Relaxed structures from a DFT study of MoO2Cl2 adsorbed on bare monoclinic HfO2(001)

They can include metastable forms and reference structures, such as a clean host or a free molecule. Learned potentials proposed many of the starting structures, and made any amorphous part.

A slab (Cl2Hf32MoO66), relaxed in r2SCAN+rVV10 with the first 24 atoms held:
101
Lattice="10.179 0 0 0 10.3684 0 0 0 31" pbc="T T F"
O 4.043 3.686 5
O 9.132 3.686 5
O 4.043 8.87 5
O 9.132 8.87 5
O 1.29 1.035 5.263
O 6.38 1.035 5.263
O 1.29 6.219 5.263
O 6.38 6.219 5.263
Hf 2.806 4.949 5.895
Hf 7.896 4.949 5.895
Hf 2.806 10.133 5.895
Hf 7.896 10.133 5.895
Hf 0.106 2.399 6.099
Hf 5.196 2.399 6.099
Hf 0.106 7.583 6.099
Hf 5.196 7.583 6.099
O 1.55 3.67 6.667
O 6.64 3.67 6.667
O 1.55 8.854 6.667
O 6.64 8.854 6.667
O 3.633 1.3 6.998
O 8.723 1.3 6.998
O 3.633 6.484 6.998
O 8.723 6.484 6.998
O 3.929 3.97 7.567
O 9.018 3.96 7.609
O 3.925 9.138 7.589
O 9.014 9.164 7.595
O 0.869 1.603 7.988
O 5.968 1.594 7.97
O 0.872 6.781 8
O 5.96 6.789 7.995
Hf 2.475 2.807 8.461
Hf 7.56 2.796 8.475
Hf 2.457 8.007 8.48
Hf 7.556 7.997 8.464
Hf 4.769 0.216 8.803
Hf 9.813 0.262 8.825
Hf 4.733 5.418 8.805
Hf 9.852 5.403 8.84
O 1.224 4.144 9.33
O 6.351 4.211 9.255
O 6.314 9.319 9.316
O 1.217 9.384 9.29
O 3.218 1.297 9.698
O 8.26 1.291 9.702
O 3.173 6.485 9.731
O 8.275 6.496 9.737
O 3.624 3.855 10.116
O 3.551 9.006 10.204
O 8.659 9.039 10.203
O 8.725 3.87 10.256
O 5.602 0.99 10.584
O 0.488 1.08 10.675
O 0.438 6.174 10.679
O 5.492 6.15 10.696
Hf 2.102 4.972 11.12
Hf 7.133 4.972 11.072
Hf 2.045 10.146 11.081
Hf 7.142 10.144 11.129
Hf 4.422 2.412 11.385
Hf 4.233 7.508 11.529
Hf 9.35 7.538 11.458
Hf 9.556 2.495 11.574
O 6.13 3.461 11.844
O 0.721 8.839 11.915
O 5.766 8.854 11.984
O 0.958 3.667 12.115
O 2.925 1.255 12.283
O 8.072 1.269 12.327
O 2.675 6.458 12.371
O 7.788 6.462 12.362
O 3.506 3.82 12.724
O 3.088 9.062 12.877
O 8.156 9.111 12.906
O 8.397 3.911 13.084
O 5.351 1.446 13.17
O 10.134 6.781 13.299
O 0.23 1.661 13.441
O 5.012 6.734 13.4
Hf 1.471 8.033 13.741
Hf 2.037 2.588 13.751
Hf 6.847 2.656 13.754
Hf 6.528 8.011 13.811
Hf 4.144 0.103 13.933
Hf 9.123 0.246 13.998
Hf 8.78 5.64 14.149
Hf 4.069 5.136 14.291
O 5.719 4.07 14.55
O 0.371 9.35 14.669
O 5.49 9.328 14.805
O 2.928 1.229 14.913
O 2.344 4.141 14.933
O 7.862 1.385 14.952
O 2.301 6.706 15.045
O 7.569 6.84 15.02
O 10.102 5.244 15.638
Mo 1.545 5.564 16.395
Cl 4.186 5.591 16.772
O 1.24 6.741 17.539
Cl 1.667 3.774 17.809

A slab (Cl2Hf32MoO66), relaxed in r2SCAN+rVV10 with the first 24 atoms held:
101
Lattice="10.179 0 0 0 10.3684 0 0 0 31" pbc="T T F"
O 4.043 3.686 5
O 9.132 3.686 5
O 4.043 8.87 5
O 9.132 8.87 5
O 1.29 1.035 5.263
O 6.38 1.035 5.263
O 1.29 6.219 5.263
O 6.38 6.219 5.263
Hf 2.806 4.949 5.895
Hf 7.896 4.949 5.895
Hf 2.806 10.133 5.895
Hf 7.896 10.133 5.895
Hf 0.106 2.399 6.099
Hf 5.196 2.399 6.099
Hf 0.106 7.583 6.099
Hf 5.196 7.583 6.099
O 1.55 3.67 6.667
O 6.64 3.67 6.667
O 1.55 8.854 6.667
O 6.64 8.854 6.667
O 3.633 1.3 6.998
O 8.723 1.3 6.998
O 3.633 6.484 6.998
O 8.723 6.484 6.998
O 3.921 3.963 7.589
O 9.02 3.962 7.589
O 3.914 9.152 7.612
O 9.021 9.151 7.576
O 0.88 1.578 7.991
O 5.957 1.603 7.999
O 0.893 6.763 7.953
O 5.972 6.783 7.972
Hf 2.457 2.812 8.468
Hf 7.558 2.813 8.473
Hf 2.466 7.979 8.483
Hf 7.555 8.008 8.466
Hf 4.746 0.238 8.833
Hf 9.827 0.224 8.829
Hf 4.746 5.426 8.801
Hf 9.855 5.419 8.797
O 1.215 4.152 9.312
O 6.316 4.167 9.288
O 6.318 9.375 9.287
O 1.193 9.298 9.355
O 3.165 1.312 9.739
O 8.275 1.304 9.738
O 3.216 6.49 9.698
O 8.322 6.501 9.702
O 8.694 9.054 10.144
O 8.659 3.829 10.206
O 3.561 3.858 10.198
O 3.587 9.044 10.239
O 5.601 6.216 10.598
O 0.557 6.255 10.578
O 0.433 1.004 10.678
O 5.51 0.991 10.688
Hf 2.037 4.942 11.124
Hf 7.144 4.966 11.086
Hf 2.036 10.145 11.12
Hf 7.154 10.155 11.128
Hf 9.461 7.586 11.406
Hf 9.323 2.33 11.521
Hf 4.255 2.368 11.47
Hf 4.463 7.611 11.48
O 6.076 8.703 11.913
O 0.716 3.627 11.976
O 5.801 3.708 11.957
O 0.75 8.994 12.184
O 2.982 6.409 12.309
O 8.056 6.394 12.279
O 2.763 1.216 12.362
O 7.747 1.316 12.369
O 8.435 8.939 12.74
O 3.11 3.872 12.899
O 8.232 3.864 12.884
O 3.327 9.018 13.001
O 0.34 6.657 13.153
O 5.037 1.684 13.309
O 5.386 6.73 13.283
O 0.005 1.446 13.393
Hf 6.63 2.83 13.716
Hf 1.504 2.781 13.82
Hf 1.954 7.67 13.817
Hf 9.253 5.345 13.913
Hf 6.955 7.899 13.906
Hf 9.728 9.944 13.941
Hf 4.187 5.313 13.955
Hf 3.867 0.344 14.151
O 5.882 9.708 14.228
O 0.417 4.12 14.749
O 5.614 4.17 14.706
O 8.146 6.573 14.87
O 1.014 9.065 14.859
O 2.536 1.546 14.951
O 2.924 6.4 14.968
O 8.178 9.587 15.19
O 7.193 1.688 15.359
Mo 6.574 0.087 15.887
O 4.838 0.476 16.044
Cl 5.912 7.877 16.289
Cl 7.171 10.352 18.06

A slab (Cl2Hf32MoO66), relaxed in r2SCAN+rVV10 with the first 24 atoms held:
101
Lattice="10.179 0 0 0 10.3684 0 0 0 31" pbc="T T F"
O 4.043 3.686 5
O 9.132 3.686 5
O 4.043 8.87 5
O 9.132 8.87 5
O 1.29 1.035 5.263
O 6.38 1.035 5.263
O 1.29 6.219 5.263
O 6.38 6.219 5.263
Hf 2.806 4.949 5.895
Hf 7.896 4.949 5.895
Hf 2.806 10.133 5.895
Hf 7.896 10.133 5.895
Hf 0.106 2.399 6.099
Hf 5.196 2.399 6.099
Hf 0.106 7.583 6.099
Hf 5.196 7.583 6.099
O 1.55 3.67 6.667
O 6.64 3.67 6.667
O 1.55 8.854 6.667
O 6.64 8.854 6.667
O 3.633 1.3 6.998
O 8.723 1.3 6.998
O 3.633 6.484 6.998
O 8.723 6.484 6.998
O 3.914 3.963 7.604
O 9.016 3.967 7.592
O 9.019 9.139 7.592
O 3.906 9.153 7.612
O 0.882 1.586 7.999
O 5.963 1.606 7.994
O 0.882 6.777 7.956
O 5.958 6.778 7.952
Hf 7.543 2.835 8.479
Hf 2.438 2.852 8.492
Hf 7.568 7.948 8.465
Hf 2.455 7.983 8.487
Hf 4.736 0.248 8.812
Hf 9.826 0.222 8.809
Hf 4.754 5.425 8.812
Hf 9.823 5.441 8.811
O 6.34 9.383 9.237
O 6.282 4.129 9.345
O 1.196 4.176 9.346
O 1.199 9.32 9.364
O 8.194 6.365 9.597
O 3.18 1.339 9.735
O 8.267 1.3 9.724
O 3.219 6.504 9.702
O 8.638 3.828 10.206
O 3.525 3.855 10.245
O 8.763 9.016 10.212
O 3.636 9.1 10.24
O 5.63 6.234 10.553
O 0.542 6.325 10.571
O 0.411 1.029 10.666
O 5.501 0.994 10.69
Hf 7.167 10.169 10.991
Hf 2.029 5.011 11.14
Hf 7.167 5.025 11.103
Hf 2.081 10.296 11.064
Hf 4.515 7.654 11.447
Hf 4.243 2.368 11.546
Hf 9.318 2.366 11.518
Hf 9.82 7.813 11.611
O 6.278 8.656 11.856
O 0.64 3.742 12.014
O 5.717 3.756 12.034
O 8.299 6.48 12.201
O 1.279 8.889 12.222
O 3.074 6.431 12.307
O 7.757 1.235 12.371
O 2.658 1.334 12.384
O 3.079 3.854 12.918
O 8.174 3.919 12.86
O 8.729 9.002 13.005
O 5.631 6.539 13.133
O 3.933 8.8 13.092
O 0.551 6.678 13.23
O 10.075 1.551 13.345
O 5.083 1.509 13.397
Hf 7.197 7.698 13.632
Hf 1.474 2.761 13.766
Hf 6.58 2.88 13.816
Hf 4.305 5.247 13.843
Hf 9.391 5.331 13.846
Hf 2.232 7.753 13.934
Hf 8.6 0.38 14.205
Hf 4.732 10.204 14.406
O 6.589 9.453 14.511
O 0.485 4.128 14.734
O 8.136 6.438 14.835
O 5.538 4.125 14.854
O 3.277 6.442 14.943
O 2.743 9.538 15.013
O 7.588 1.778 15.051
O 1.954 1.683 15.434
O 9.863 0.127 15.745
Cl 0.745 7.892 16.002
Mo 1.459 0.065 16.093
Cl 4.795 0.654 16.622
O 1.716 0.051 17.738
